Relaxed structures from a DFT study of the reaction Co(CO)2* → Co(CO)* + CO* on Co/Si-terminated CoSi(100) precovered with 8.5 SiCl per nm²

They can include metastable forms and reference structures, such as a clean host or a free molecule. Learned potentials proposed many of the starting structures, and made any amorphous part.

A slab (Cl10Co48Si58), relaxed in rev-vdW-DF2 with the first 48 atoms held:
116
Lattice="12.4992 0 0 -3.1248 9.3744 0 0 0 25" pbc="T T F"
Co 0 2.219 6
Co 6.25 2.219 6
Co 3.125 5.344 6
Co 9.374 5.344 6
Co 0 8.469 6
Co 6.25 8.469 6
Si 0.983 0 6.055
Si 7.232 0 6.055
Si 4.107 3.125 6.055
Si 10.357 3.125 6.055
Si 0.983 6.25 6.055
Si 7.232 6.25 6.055
Si 4.687 0.58 6.874
Si 10.937 0.58 6.874
Co 2.468 1.562 6.929
Co 8.718 1.562 6.929
Si 1.562 3.704 6.874
Si 7.812 3.704 6.874
Co -0.657 4.687 6.929
Co 5.593 4.687 6.929
Si -1.562 6.829 6.874
Si 4.687 6.829 6.874
Co 2.468 7.812 6.929
Co 8.718 7.812 6.929
Co 4.687 2.468 8.21
Co 10.937 2.468 8.21
Co 1.562 5.593 8.21
Co 7.812 5.593 8.21
Co -1.562 8.718 8.21
Co 4.687 8.718 8.21
Si 0.58 1.562 8.264
Si 6.829 1.562 8.264
Si 3.704 4.687 8.264
Si 9.954 4.687 8.264
Si 0.58 7.812 8.264
Si 6.829 7.812 8.264
Co 5.344 0 9.139
Co 11.594 0 9.139
Si 3.125 0.983 9.084
Si 9.374 0.983 9.084
Co 2.219 3.125 9.139
Co 8.469 3.125 9.139
Si 0 4.107 9.084
Si 6.25 4.107 9.084
Co -0.906 6.25 9.139
Co 5.344 6.25 9.139
Si 3.125 7.232 9.084
Si 9.374 7.232 9.084
Co 0.026 2.22 10.433
Co 6.262 2.221 10.412
Si 10.362 3.136 10.449
Co 3.131 5.327 10.419
Co 9.378 5.347 10.438
Co -0.006 8.458 10.44
Co 6.255 8.465 10.426
Si 7.229 0.007 10.47
Si 4.117 3.14 10.487
Si 0.984 6.236 10.502
Si 7.234 6.258 10.507
Si -2.14 9.367 10.502
Si 4.701 0.596 11.261
Si 10.935 0.565 11.273
Co 8.703 1.574 11.302
Si 1.592 3.706 11.298
Si 7.807 3.708 11.296
Co 5.614 4.682 11.33
Si -1.541 6.812 11.308
Si 4.684 6.794 11.315
Co 2.476 7.779 11.309
Co 2.485 1.58 11.353
Co -0.627 4.671 11.365
Co 8.724 7.822 11.399
Co 10.97 2.405 12.542
Co 4.735 2.497 12.61
Co 4.681 8.715 12.573
Si 0.636 1.59 12.716
Si 9.975 4.608 12.703
Co 1.597 5.525 12.653
Co 7.885 5.598 12.692
Si 0.587 7.816 12.743
Si 6.807 7.894 12.731
Co -1.542 8.676 12.713
Si 3.75 4.628 12.846
Si 6.85 1.541 12.88
Co 2.177 9.351 13.346
Si 3.263 0.932 13.447
Si 9.29 0.913 13.439
Co 8.5 3.042 13.502
Si 6.335 3.982 13.458
Co 5.441 6.152 13.539
Si 9.466 7.032 13.491
Si 3.112 7.26 13.498
Si 0.031 3.928 13.566
Co -0.864 6.087 13.6
Co 11.564 0.148 13.757
Co 2.204 3.08 13.795
Si 11.165 2.132 14.848
Si -2.029 9.282 14.814
Si 0.991 6.271 14.936
Si 7.178 6.294 14.911
Si 4.197 6.161 15.337
Si -1.528 4.99 15.448
Si 9.269 3.284 15.585
Si 2.455 4.605 15.629
Si 7.956 8.386 15.583
Si 2.023 1.873 15.698
Cl 0.971 7.921 16.237
Cl 7.23 5.216 16.717
Cl -2.519 7.972 16.652
Cl 3.674 1.573 16.927
Cl 4.369 7.348 17.015
Cl 0.404 2.126 17.094
Cl 7.068 9.161 17.273
Cl -0.89 5.22 17.422
Cl 8.854 2.718 17.542
Cl 2.483 4.523 17.737
